Relaxed point defects in BeSiN2 (Pna21)

Each is one defect in a periodic cell, named by the atoms that it adds and removes. Nearby atoms may have rearranged, and its site needn't be the most stable one. Unless it was free, the lattice is the bulk crystal's, which may come from another functional.

One Si vacancy (Be32N64Si31, charge -3, atomic moments summing to 0.7 μB), loosely relaxed in r2SCAN:
127
Lattice="0 5.7413 -9.3458 0 -5.7413 -9.3458 -9.9414 5.7413 0" pbc="T T T"
N -2.063 2.148 -16.913
N -4.578 3.577 -16.949
N -7.064 5.041 -16.95
N -9.523 6.473 -16.91
Be -0.407 -0.703 -16.362
Si -2.893 0.737 -16.371
Si -5.391 2.157 -16.366
Be -7.878 3.593 -16.36
N -0.428 -0.746 -14.585
N -2.889 0.698 -14.619
N -0.432 2.12 -14.582
N -5.36 2.175 -14.616
N -7.886 3.608 -14.586
N -2.905 3.614 -14.578
N -5.395 5.005 -14.587
N -7.846 6.447 -14.616
Si -2.066 -0.716 -14.024
Be -4.549 0.718 -14.022
Be -7.047 2.146 -14.02
Be -2.056 2.138 -14.015
Si -9.531 3.581 -13.997
Si -4.543 3.593 -14.025
Si -7.042 5.028 -14.028
Be -9.547 6.469 -14.016
N -2.116 -0.702 -12.295
N -4.547 0.74 -12.251
N -7.027 2.123 -12.269
N -9.553 3.564 -12.265
N -4.582 3.573 -12.278
N -2.108 5.046 -12.266
N -7.057 5.053 -12.289
N -9.5 6.489 -12.271
N -4.55 6.483 -12.253
N -9.549 9.314 -12.315
N -2.069 2.131 -12.238
N -7.028 7.875 -12.243
Be -2.879 -2.154 -11.682
Be -5.386 -0.713 -11.684
Si -7.893 0.725 -11.686
Si -2.902 0.708 -11.666
Si -5.4 2.151 -11.688
Si -0.411 2.158 -11.701
Be -7.901 3.585 -11.655
Be -2.896 3.59 -11.678
Be -5.394 5.028 -11.678
Si -7.883 6.458 -11.684
Si -0.424 -3.587 -11.58
Be -0.39 -0.722 -11.608
N -0.498 -3.745 -9.95
N -0.453 -0.568 -9.994
N -0.396 2.194 -9.952
N -7.685 3.565 -10.005
N -2.903 -2.127 -9.92
N -5.397 -0.74 -9.911
N -7.849 0.69 -9.944
N -2.918 0.699 -9.924
N -5.354 2.165 -9.945
N -2.917 3.605 -9.909
N -5.398 5.019 -9.91
N -0.43 4.977 -9.92
N -2.931 6.418 -9.937
N -7.836 6.455 -9.94
N -5.363 7.921 -9.94
N -7.882 9.348 -9.915
Be -1.991 -3.572 -9.357
Si -4.525 -2.146 -9.356
Si -7.041 -0.718 -9.356
Si -1.973 -0.732 -9.374
Be -4.555 0.719 -9.352
Be -9.574 0.782 -9.359
Be -2.07 2.136 -9.368
Si -4.56 3.594 -9.361
Si -2.061 5.033 -9.366
Be -9.558 6.408 -9.373
Be -4.563 6.457 -9.353
Be -7.047 7.891 -9.356
Si -9.528 9.331 -9.36
Be -7.117 2.16 -9.339
Si -7.07 5.016 -9.348
N -2.09 -0.707 -7.609
N -4.549 0.737 -7.572
N -7.034 2.13 -7.573
N -2.062 2.134 -7.579
N -4.581 3.572 -7.608
N -2.096 5.045 -7.61
N -7.051 5.053 -7.604
N -9.511 6.493 -7.574
N -4.548 6.482 -7.574
N -7.032 7.879 -7.574
N -9.548 9.316 -7.605
N -9.505 3.613 -7.314
Si -0.388 -3.529 -7.046
Be -2.871 -2.148 -7.023
Be -0.377 -0.764 -7.039
Be -5.386 -0.716 -7.018
Si -7.893 0.726 -7.02
Si -2.896 0.704 -7.028
Si -5.401 2.153 -7.021
Si -0.416 2.15 -7.018
Be -7.923 3.597 -7.025
Be -2.897 3.592 -7.024
Be -5.394 5.028 -7.021
Si -7.886 6.454 -7.017
N -2.889 0.702 -5.273
N -5.357 2.172 -5.27
N -0.398 2.173 -5.271
N -2.912 3.609 -5.253
N -7.841 6.437 -5.268
N -0.438 -0.695 -5.201
N -7.831 3.599 -5.191
N -5.388 5.011 -5.237
Si -9.527 3.578 -4.784
Si -2.06 -0.705 -4.667
Be -4.552 0.727 -4.678
Be -7.042 2.161 -4.668
Be -2.069 2.151 -4.667
Si -4.545 3.592 -4.679
Si -7.03 5.021 -4.664
Be -9.54 6.461 -4.657
N -2.068 2.144 -2.926
N -4.585 3.575 -2.933
N -7.054 5.05 -2.918
N -9.509 6.483 -2.921
Be -0.398 -0.716 -2.356
Be -7.89 3.593 -2.367
Si -2.901 0.738 -2.33
Si -5.393 2.155 -2.341

One interstitial N atom (Be32N65Si32, charge +1), loosely relaxed in r2SCAN:
129
Lattice="0 5.7413 -9.3458 0 -5.7413 -9.3458 -9.9414 5.7413 0" pbc="T T T"
N -7.05 5.041 -16.964
N -2.047 2.143 -16.921
N -4.568 3.581 -16.941
N -9.502 6.494 -16.937
Be -0.42 -0.721 -16.361
Si -2.895 0.726 -16.355
Si -5.382 2.16 -16.357
Be -7.863 3.58 -16.364
N -0.412 -0.72 -14.594
N -2.868 0.711 -14.609
N -5.36 2.175 -14.607
N -0.378 2.175 -14.614
N -7.869 3.614 -14.585
N -2.897 3.61 -14.583
N -5.38 5.014 -14.581
N -7.839 6.44 -14.593
Si -2.047 -0.701 -14.016
Be -4.54 0.722 -14.031
Be -7.038 2.16 -14.034
Be -2.069 2.158 -14.018
Si -9.52 3.598 -14.042
Si -4.536 3.594 -14.028
Si -7.014 5.022 -14.013
Be -9.53 6.466 -14.006
N -2.083 -0.691 -12.27
N -4.536 0.724 -12.268
N -9.568 3.579 -12.304
N -4.574 3.576 -12.282
N -2.09 5.038 -12.265
N -7.056 5.058 -12.28
N -9.544 9.315 -12.271
N -7.041 2.129 -12.221
N -2.06 2.141 -12.243
N -9.515 6.485 -12.245
N -4.542 6.471 -12.221
N -7.025 7.884 -12.244
Si -7.908 0.675 -11.753
Be -7.918 3.653 -11.766
Si -0.43 -3.583 -11.703
Be -2.889 -2.144 -11.666
Be -5.372 -0.717 -11.674
Be -0.421 -0.706 -11.689
Si -2.9 0.723 -11.683
Si -5.368 2.142 -11.738
Si -0.423 2.157 -11.679
Be -2.899 3.593 -11.669
Be -5.379 5.018 -11.672
Si -7.877 6.472 -11.679
N -7.988 3.727 -10.066
N -7.902 0.663 -10.014
N -5.288 2.127 -9.994
N -0.4 -3.563 -9.949
N -2.908 -2.129 -9.901
N -5.394 -0.727 -9.904
N -0.449 -0.708 -9.913
N -2.887 0.708 -9.933
Be -7.241 2.181 -9.889
N -0.395 2.179 -9.934
N -2.923 3.608 -9.893
N -5.402 4.987 -9.895
N -0.429 5.009 -9.914
N -2.88 6.443 -9.925
N -7.842 6.46 -9.931
N -5.365 7.913 -9.925
N -7.876 9.352 -9.914
Si -7.038 -0.711 -9.374
Be -9.547 0.719 -9.375
Be -4.543 0.709 -9.351
Si -9.56 3.619 -9.383
Si -7.042 5.023 -9.355
Be -9.528 6.477 -9.351
Si -9.518 9.338 -9.355
Be -2.077 -3.587 -9.348
Si -4.547 -2.151 -9.344
Si -2.076 -0.705 -9.347
Be -2.077 2.162 -9.344
Si -4.57 3.573 -9.314
Si -2.068 5.021 -9.346
Be -4.557 6.459 -9.34
Be -7.041 7.899 -9.349
N -6.764 2.601 -8.501
N -2.079 -0.699 -7.597
N -2.052 2.139 -7.568
N -9.517 3.576 -7.619
N -4.515 3.582 -7.551
N -7.08 5.063 -7.592
N -2.074 5.051 -7.596
N -9.514 6.488 -7.575
N -4.54 6.481 -7.567
N -7.024 7.893 -7.574
N -9.538 9.323 -7.604
N -4.526 0.75 -7.544
N -6.916 2.068 -7.337
Si -0.412 -3.578 -7.013
Be -2.888 -2.147 -7.008
Be -5.363 -0.716 -7
Be -0.416 -0.701 -7.015
Si -7.92 0.617 -6.965
Si -2.875 0.715 -6.998
Si -0.415 2.163 -7.018
Be -2.859 3.61 -6.99
Be -5.362 5.029 -6.996
Si -7.878 6.494 -7.011
Si -5.215 2.176 -6.859
Be -7.967 3.78 -6.928
N -2.859 0.701 -5.251
N -0.387 2.177 -5.275
N -7.84 6.451 -5.263
N -0.415 -0.736 -5.244
N -5.3 2.171 -5.16
N -7.876 3.618 -5.243
N -2.882 3.618 -5.217
N -5.376 5.003 -5.233
Si -2.053 -0.719 -4.666
Be -2.061 2.156 -4.665
Si -9.522 3.593 -4.665
Si -7.012 5.033 -4.684
Be -9.537 6.467 -4.69
Be -4.524 0.707 -4.622
Be -7.025 2.155 -4.647
Si -4.508 3.617 -4.623
N -2.069 2.138 -2.897
N -4.563 3.585 -2.891
N -7.053 5.024 -2.947
N -9.541 6.478 -2.933
Be -0.425 -0.721 -2.338
Si -2.901 0.717 -2.326
Si -5.385 2.154 -2.325
Be -7.866 3.583 -2.337

One interstitial N atom (Be32N65Si32, charge +3), loosely relaxed in r2SCAN:
129
Lattice="0 5.7413 -9.3458 0 -5.7413 -9.3458 -9.9414 5.7413 0" pbc="T T T"
N -9.496 6.464 -16.951
N -2.095 2.107 -16.935
N -4.565 3.564 -16.941
N -7.057 5.046 -16.944
Si -2.959 0.681 -16.358
Si -5.396 2.158 -16.353
Be -7.864 3.605 -16.354
Be -0.446 -0.775 -16.346
N -0.428 -0.733 -14.585
N -2.881 0.699 -14.616
N -5.371 2.162 -14.608
N -0.385 2.178 -14.624
N -7.883 3.606 -14.579
N -2.918 3.596 -14.581
N -5.394 4.999 -14.584
N -7.851 6.438 -14.604
Si -2.076 -0.725 -14.021
Be -4.56 0.724 -14.009
Be -7.037 2.157 -14.021
Be -2.119 2.153 -13.993
Si -9.517 3.596 -14.02
Si -4.562 3.58 -14.014
Si -7.028 5.016 -14.022
Be -9.508 6.438 -14.003
N -2.098 -0.706 -12.275
N -7.033 2.125 -12.254
N -9.562 3.554 -12.25
N -4.583 3.566 -12.269
N -7.071 5.034 -12.275
N -2.104 5.031 -12.263
N -9.526 6.475 -12.254
N -9.552 9.303 -12.276
N -4.551 0.728 -12.247
N -2.069 2.128 -12.249
N -4.567 6.465 -12.248
N -7.037 7.87 -12.248
Si -0.466 -3.653 -11.778
Be -0.45 -0.688 -11.756
Be -7.823 3.571 -11.762
Be -2.911 -2.157 -11.689
Be -5.375 -0.726 -11.671
Si -7.878 0.714 -11.684
Si -2.916 0.713 -11.682
Si -5.39 2.145 -11.684
Si -0.435 2.149 -11.682
Be -2.911 3.579 -11.675
Be -5.384 5.015 -11.691
Si -7.882 6.459 -11.691
N -0.428 -3.626 -10.024
N -2.905 -2.142 -9.902
N -5.393 -0.742 -9.908
N -0.433 -0.722 -9.922
N -7.855 0.701 -9.935
N -2.879 0.696 -9.932
N -5.37 2.159 -9.933
N -0.398 2.168 -9.938
N -7.86 3.591 -9.928
N -2.914 3.596 -9.907
N -5.401 4.997 -9.907
N -0.429 5.001 -9.922
N -7.863 6.438 -9.94
N -2.895 6.434 -9.937
N -5.369 7.906 -9.933
N -7.879 9.347 -9.912
Si -9.535 3.561 -9.808
Be -2.107 -3.608 -9.387
Si -7.031 -0.723 -9.351
Be -9.524 0.687 -9.401
Be -4.561 0.707 -9.358
Be -7.023 2.128 -9.356
Be -2.079 2.151 -9.351
Si -4.552 3.578 -9.353
Si -7.033 5.032 -9.386
Si -2.071 5.014 -9.362
Be -9.525 6.489 -9.368
Be -4.57 6.457 -9.359
Be -7.04 7.901 -9.359
Si -9.519 9.331 -9.366
Si -4.553 -2.159 -9.347
Si -2.079 -0.72 -9.348
N -9.644 3.37 -7.864
N -2.061 -0.689 -7.584
N -4.544 0.714 -7.582
N -7.013 2.148 -7.553
N -2.074 2.14 -7.567
N -4.58 3.567 -7.597
N -7.082 5.05 -7.621
N -2.095 5.038 -7.602
N -9.524 6.541 -7.578
N -4.578 6.464 -7.578
N -7.032 7.889 -7.58
N -9.544 9.333 -7.608
N -9.168 4.177 -7.164
Be -2.916 -2.147 -6.991
Be -5.38 -0.735 -7.006
Si -7.853 0.713 -6.998
Si -2.925 0.727 -7.006
Si -5.349 2.123 -7.008
Si -0.449 2.217 -7.001
Be -2.908 3.586 -7.006
Be -5.302 5.016 -6.983
Si -7.873 6.508 -7.001
Si -0.565 -3.852 -6.934
Be -0.575 -0.377 -6.854
Be -7.426 3.584 -6.832
N -2.886 0.692 -5.264
N -5.363 2.161 -5.263
N -0.399 2.181 -5.256
N -7.855 6.435 -5.268
N -0.442 -0.723 -5.204
N -7.85 3.604 -5.196
N -2.916 3.605 -5.243
N -5.392 4.998 -5.241
Be -4.569 0.707 -4.665
Be -2.102 2.149 -4.681
Si -9.517 3.589 -4.652
Si -4.548 3.578 -4.662
Be -9.51 6.479 -4.665
Si -2.106 -0.729 -4.649
Be -7.014 2.105 -4.642
Si -7.011 5.055 -4.64
N -2.101 2.116 -2.928
N -4.582 3.565 -2.921
N -7.059 5.039 -2.913
N -9.513 6.448 -2.93
Be -0.425 -0.735 -2.341
Si -2.936 0.702 -2.338
Si -5.397 2.145 -2.334
Be -7.863 3.582 -2.33

One interstitial N atom (Be32N65Si32, charge -1), loosely relaxed in r2SCAN:
129
Lattice="0 5.7413 -9.3458 0 -5.7413 -9.3458 -9.9414 5.7413 0" pbc="T T T"
N -4.596 3.577 -16.972
N -7.094 5.01 -16.964
N -2.081 2.143 -16.925
N -9.561 6.461 -16.93
Be -0.407 -0.705 -16.36
Si -2.916 0.701 -16.368
Si -5.405 2.173 -16.374
Be -7.886 3.568 -16.371
N -0.395 -0.715 -14.572
N -2.882 0.686 -14.613
N -5.38 2.187 -14.624
N -0.407 2.165 -14.618
N -7.89 3.6 -14.595
N -2.926 3.608 -14.597
N -5.413 5.001 -14.598
N -7.873 6.425 -14.621
Si -2.024 -0.698 -13.97
Be -4.572 0.735 -14.004
Be -7.071 2.144 -14.041
Be -2.089 2.149 -14.035
Si -9.526 3.587 -14.022
Si -4.565 3.595 -14.036
Si -7.05 5.016 -14.032
Be -9.526 6.461 -14.017
N -4.543 0.737 -12.263
N -7.069 2.12 -12.28
N -2.075 2.143 -12.255
N -9.562 3.566 -12.272
N -4.6 3.564 -12.29
N -7.081 5.035 -12.288
N -2.112 5.036 -12.288
N -4.558 6.477 -12.278
N -7.049 7.872 -12.267
N -9.568 9.308 -12.285
N -2.072 -0.662 -12.233
N -9.524 6.481 -12.242
Be -2.939 -2.146 -11.752
Be -5.385 -0.754 -11.762
Si -0.439 -3.593 -11.678
Be -0.416 -0.714 -11.667
Si -7.91 0.707 -11.689
Si -2.919 0.733 -11.676
Si -5.427 2.125 -11.745
Si -0.436 2.151 -11.688
Be -7.883 3.586 -11.69
Be -2.906 3.592 -11.706
Be -5.405 5.043 -11.717
Si -7.88 6.459 -11.688
N -5.42 2.118 -10.026
N -5.406 5.019 -9.973
N -5.372 7.917 -9.985
N -0.403 -3.573 -9.933
N -2.924 -2.13 -9.931
N -5.418 -0.75 -9.949
N -0.431 -0.739 -9.906
N -7.884 0.684 -9.948
N -2.9 0.71 -9.931
N -0.415 2.164 -9.94
N -7.886 3.605 -9.912
N -2.928 3.609 -9.928
N -0.438 4.992 -9.933
N -7.857 6.432 -9.939
N -2.894 6.435 -9.944
N -7.901 9.33 -9.922
Si -4.605 3.549 -9.495
Be -2.093 -3.588 -9.356
Si -4.565 -2.155 -9.381
Si -7.053 -0.734 -9.373
Si -2.08 -0.718 -9.359
Be -9.553 0.706 -9.354
Be -4.587 0.697 -9.383
Be -7.085 2.129 -9.368
Si -2.074 5.02 -9.352
Be -9.537 6.454 -9.351
Be -4.575 6.468 -9.378
Be -7.047 7.882 -9.37
Si -9.538 9.321 -9.355
Be -2.105 2.163 -9.334
Si -9.527 3.587 -9.346
Si -7.022 5.016 -9.336
N -4.907 3.3 -7.886
N -2.103 -0.693 -7.61
N -4.576 0.641 -7.599
N -7.147 2.055 -7.602
N -2.076 2.146 -7.563
N -9.562 3.568 -7.602
N -7.065 5.044 -7.591
N -2.004 5.088 -7.62
N -9.533 6.47 -7.583
N -4.552 6.537 -7.604
N -7.047 7.869 -7.584
N -9.561 9.303 -7.605
Si -5.52 1.987 -7.065
Si -0.444 -3.593 -7.023
Be -2.915 -2.15 -7.031
Be -5.402 -0.76 -7.028
Be -0.43 -0.722 -7.02
Si -7.945 0.665 -7.02
Si -2.938 0.723 -7.022
Si -0.43 2.139 -7.012
Be -7.871 3.578 -7.016
Si -7.893 6.45 -7.015
Be -2.675 3.666 -6.855
Be -5.336 5.183 -6.862
N -4.221 3.989 -6.83
N -2.893 0.704 -5.274
N -5.418 2.126 -5.326
N -0.385 2.161 -5.265
N -7.895 6.446 -5.267
N -0.442 -0.739 -5.245
N -7.895 3.61 -5.242
N -2.739 3.593 -5.095
N -5.469 5.133 -5.138
Si -4.52 3.626 -4.995
Si -2.083 -0.716 -4.69
Be -4.578 0.73 -4.695
Be -7.054 2.147 -4.693
Si -9.535 3.585 -4.688
Si -7.074 5.039 -4.651
Be -9.545 6.463 -4.681
Be -2.047 2.146 -4.635
N -4.583 3.573 -3.044
N -2.067 2.116 -2.883
N -7.114 5.028 -2.912
N -9.545 6.474 -2.905
Si -5.386 2.188 -2.414
Be -0.432 -0.726 -2.349
Si -2.927 0.713 -2.347
Be -7.89 3.578 -2.346

One interstitial N atom (Be32N65Si32, charge -3), loosely relaxed in r2SCAN:
129
Lattice="0 5.7413 -9.3458 0 -5.7413 -9.3458 -9.9414 5.7413 0" pbc="T T T"
N -4.6 3.604 -16.961
N -2.083 2.156 -16.915
N -7.101 5.039 -16.931
N -9.592 6.442 -16.884
Si -2.907 0.726 -16.364
Si -5.396 2.168 -16.382
Be -7.87 3.573 -16.352
Be -0.447 -0.718 -16.331
N -0.445 -0.735 -14.551
N -2.876 0.713 -14.624
N -5.369 2.192 -14.643
N -0.408 2.175 -14.583
N -7.892 3.591 -14.572
N -2.909 3.629 -14.613
N -5.428 5.036 -14.628
N -7.915 6.379 -14.523
Be -4.553 0.687 -14.08
Si -4.557 3.631 -14.086
Si -2.086 -0.693 -13.964
Be -7.046 2.15 -14.021
Be -2.093 2.16 -13.999
Si -9.539 3.589 -14.01
Si -7.045 5.003 -13.984
Be -9.546 6.446 -13.952
N -4.563 0.655 -12.414
N -4.569 3.622 -12.383
N -9.576 3.572 -12.275
N -7.057 5.013 -12.254
N -2.088 5.071 -12.288
N -4.545 6.503 -12.291
N -2.122 -0.644 -12.23
N -7.005 2.142 -12.238
N -2.069 2.157 -12.235
N -9.521 6.471 -12.198
N -7.049 7.854 -12.227
N -9.567 9.314 -12.243
Si -5.296 2.135 -11.82
Si -0.432 -3.584 -11.669
Be -2.914 -2.115 -11.694
Be -5.385 -0.718 -11.733
Be -0.455 -0.703 -11.654
Si -7.854 0.742 -11.657
Si -0.434 2.143 -11.653
Be -7.89 3.58 -11.666
Be -2.905 3.598 -11.657
Be -5.359 5.029 -11.694
Si -3.019 0.818 -11.596
Si -7.863 6.416 -11.604
N -4.578 2.033 -10.359
N -8.054 3.597 -9.979
N -5.281 5.061 -9.993
N -5.354 7.92 -9.951
N -0.434 -3.582 -9.917
N -2.913 -2.139 -9.904
N -5.392 -0.731 -9.931
N -0.44 -0.738 -9.89
N -7.858 0.706 -9.91
N -2.761 0.653 -9.881
N -0.352 2.163 -9.913
N -2.792 3.654 -9.901
N -0.387 5.023 -9.9
N -7.795 6.345 -9.881
N -2.857 6.462 -9.944
N -7.862 9.347 -9.897
Si -4.557 -2.144 -9.364
Be -4.45 0.714 -9.4
Si -4.512 3.525 -9.387
Be -4.554 6.45 -9.384
Be -7.034 7.814 -9.353
Be -2.092 -3.591 -9.348
Si -7.027 -0.703 -9.336
Si -2.045 -0.745 -9.318
Be -9.542 0.712 -9.321
Be -2.038 2.172 -9.331
Si -9.584 3.6 -9.335
Si -6.844 4.66 -9.256
Si -2.032 5.05 -9.335
Be -9.462 6.42 -9.338
Si -9.501 9.333 -9.338
Be -7.347 2.209 -9.15
N -6.046 3.008 -8.887
N -2.125 -0.682 -7.576
N -4.601 0.81 -7.643
N -2.039 2.147 -7.561
N -9.621 3.589 -7.581
N -2.048 5.082 -7.59
N -9.515 6.462 -7.557
N -4.54 6.509 -7.587
N -7.037 7.868 -7.576
N -9.546 9.308 -7.583
N -4.351 3.69 -7.503
N -7.061 5.005 -7.527
N -7.326 2.098 -7.335
Si -5.533 2.348 -7.303
Si -0.45 -3.59 -6.989
Be -2.911 -2.128 -7.016
Be -0.446 -0.709 -6.991
Be -5.419 -0.64 -7.039
Si -2.97 0.772 -7.043
Si -0.416 2.137 -7.007
Be -2.835 3.631 -6.96
Be -5.318 5.015 -7.007
Si -7.864 6.435 -7.024
Si -7.978 0.655 -6.911
Be -7.951 3.586 -6.925
N -2.908 0.726 -5.286
N -5.416 2.205 -5.344
N -0.396 2.165 -5.258
N -5.409 5.009 -5.255
N -7.853 6.452 -5.258
N -0.437 -0.722 -5.219
N -7.92 3.63 -5.173
N -2.887 3.62 -5.188
Si -2.087 -0.687 -4.689
Be -4.607 0.783 -4.745
Be -7.048 2.14 -4.7
Be -2.085 2.169 -4.67
Si -4.571 3.571 -4.731
Si -7.038 5.032 -4.669
Be -9.522 6.469 -4.661
Si -9.546 3.599 -4.638
N -4.594 3.566 -2.954
N -2.065 2.147 -2.9
N -7.075 5.048 -2.915
N -9.504 6.494 -2.884
Si -5.401 2.153 -2.356
Be -0.412 -0.707 -2.323
Si -2.918 0.732 -2.346
Be -7.87 3.579 -2.326

One interstitial N atom (Be32N65Si32, charge +2, atomic moments summing to 0.7 μB), loosely relaxed in r2SCAN:
129
Lattice="0 5.7413 -9.3458 0 -5.7413 -9.3458 -9.9414 5.7413 0" pbc="T T T"
N -2.109 2.099 -16.937
N -4.567 3.57 -16.944
N -7.054 5.046 -16.946
N -9.502 6.431 -16.94
Be -0.431 -0.765 -16.355
Si -2.949 0.68 -16.358
Si -5.391 2.158 -16.354
Be -7.864 3.6 -16.358
N -0.425 -0.733 -14.587
N -2.884 0.697 -14.614
N -5.369 2.165 -14.609
N -0.38 2.181 -14.641
N -7.879 3.605 -14.583
N -2.913 3.599 -14.583
N -5.395 5.002 -14.584
N -7.85 6.441 -14.603
Si -2.071 -0.724 -14.025
Be -4.56 0.722 -14.01
Be -7.038 2.156 -14.017
Be -2.104 2.151 -14.009
Si -9.516 3.596 -14.025
Si -4.558 3.583 -14.018
Si -7.03 5.018 -14.021
Be -9.512 6.447 -14.008
N -2.095 -0.705 -12.278
N -2.063 2.128 -12.256
N -9.559 3.558 -12.27
N -4.581 3.566 -12.272
N -7.07 5.033 -12.274
N -2.105 5.03 -12.265
N -9.524 6.474 -12.255
N -9.55 9.306 -12.289
N -4.55 0.73 -12.244
N -7.034 2.132 -12.247
N -4.564 6.468 -12.247
N -7.037 7.867 -12.236
Si -0.456 -3.637 -11.769
Be -2.906 -2.156 -11.692
Be -5.378 -0.725 -11.672
Be -0.438 -0.701 -11.734
Si -7.881 0.719 -11.682
Si -2.912 0.714 -11.687
Si -5.391 2.147 -11.685
Si -0.428 2.15 -11.688
Be -7.841 3.578 -11.735
Be -2.909 3.578 -11.681
Be -5.386 5.015 -11.689
Si -7.883 6.452 -11.684
N -0.431 -3.635 -10.031
N -2.906 -2.141 -9.905
N -5.391 -0.738 -9.909
N -0.431 -0.731 -9.926
N -7.855 0.701 -9.932
N -2.879 0.695 -9.937
N -5.374 2.161 -9.934
N -0.396 2.166 -9.942
N -7.873 3.597 -9.919
N -2.914 3.594 -9.914
N -5.396 4.994 -9.915
N -0.431 4.995 -9.924
N -7.86 6.435 -9.932
N -2.896 6.431 -9.943
N -5.368 7.906 -9.931
N -7.879 9.346 -9.91
Si -9.549 3.543 -9.688
Be -2.107 -3.613 -9.387
Si -7.03 -0.722 -9.351
Si -2.074 -0.719 -9.351
Be -9.529 0.681 -9.394
Be -4.56 0.711 -9.355
Be -7.035 2.139 -9.351
Be -2.078 2.149 -9.355
Si -4.551 3.578 -9.353
Si -7.026 5.027 -9.368
Si -2.074 5.012 -9.362
Be -9.526 6.48 -9.361
Be -4.569 6.454 -9.356
Be -7.04 7.897 -9.35
Si -9.521 9.328 -9.364
Si -4.552 -2.156 -9.348
N -9.711 3.297 -7.875
N -2.06 -0.689 -7.587
N -4.546 0.723 -7.58
N -2.072 2.139 -7.573
N -7.027 2.156 -7.55
N -4.579 3.566 -7.599
N -2.099 5.03 -7.607
N -7.028 5.062 -7.608
N -9.522 6.546 -7.574
N -4.569 6.468 -7.577
N -7.031 7.886 -7.573
N -9.546 9.335 -7.609
N -9.216 4.137 -7.166
Si -0.549 -3.823 -6.973
Be -2.913 -2.15 -6.996
Be -5.382 -0.729 -7.009
Si -7.859 0.711 -6.999
Si -2.921 0.726 -7.011
Si -5.363 2.132 -7.007
Si -0.443 2.213 -7.008
Be -2.908 3.585 -7.01
Be -5.331 5.028 -6.998
Si -7.869 6.49 -7.002
Be -0.546 -0.391 -6.862
Be -7.483 3.617 -6.841
N -2.89 0.697 -5.268
N -5.361 2.163 -5.261
N -0.397 2.182 -5.264
N -7.852 6.437 -5.264
N -0.446 -0.709 -5.195
N -7.828 3.602 -5.181
N -2.912 3.605 -5.243
N -5.385 5.003 -5.235
Si -2.104 -0.721 -4.652
Be -4.568 0.711 -4.667
Be -2.096 2.151 -4.685
Si -9.508 3.595 -4.675
Si -4.545 3.582 -4.666
Be -9.512 6.478 -4.665
Be -7.018 2.122 -4.638
Si -7.006 5.054 -4.638
N -2.094 2.119 -2.933
N -4.579 3.566 -2.922
N -7.059 5.044 -2.907
N -9.513 6.453 -2.929
Be -0.422 -0.735 -2.346
Si -2.929 0.706 -2.344
Si -5.395 2.147 -2.332
Be -7.866 3.583 -2.332
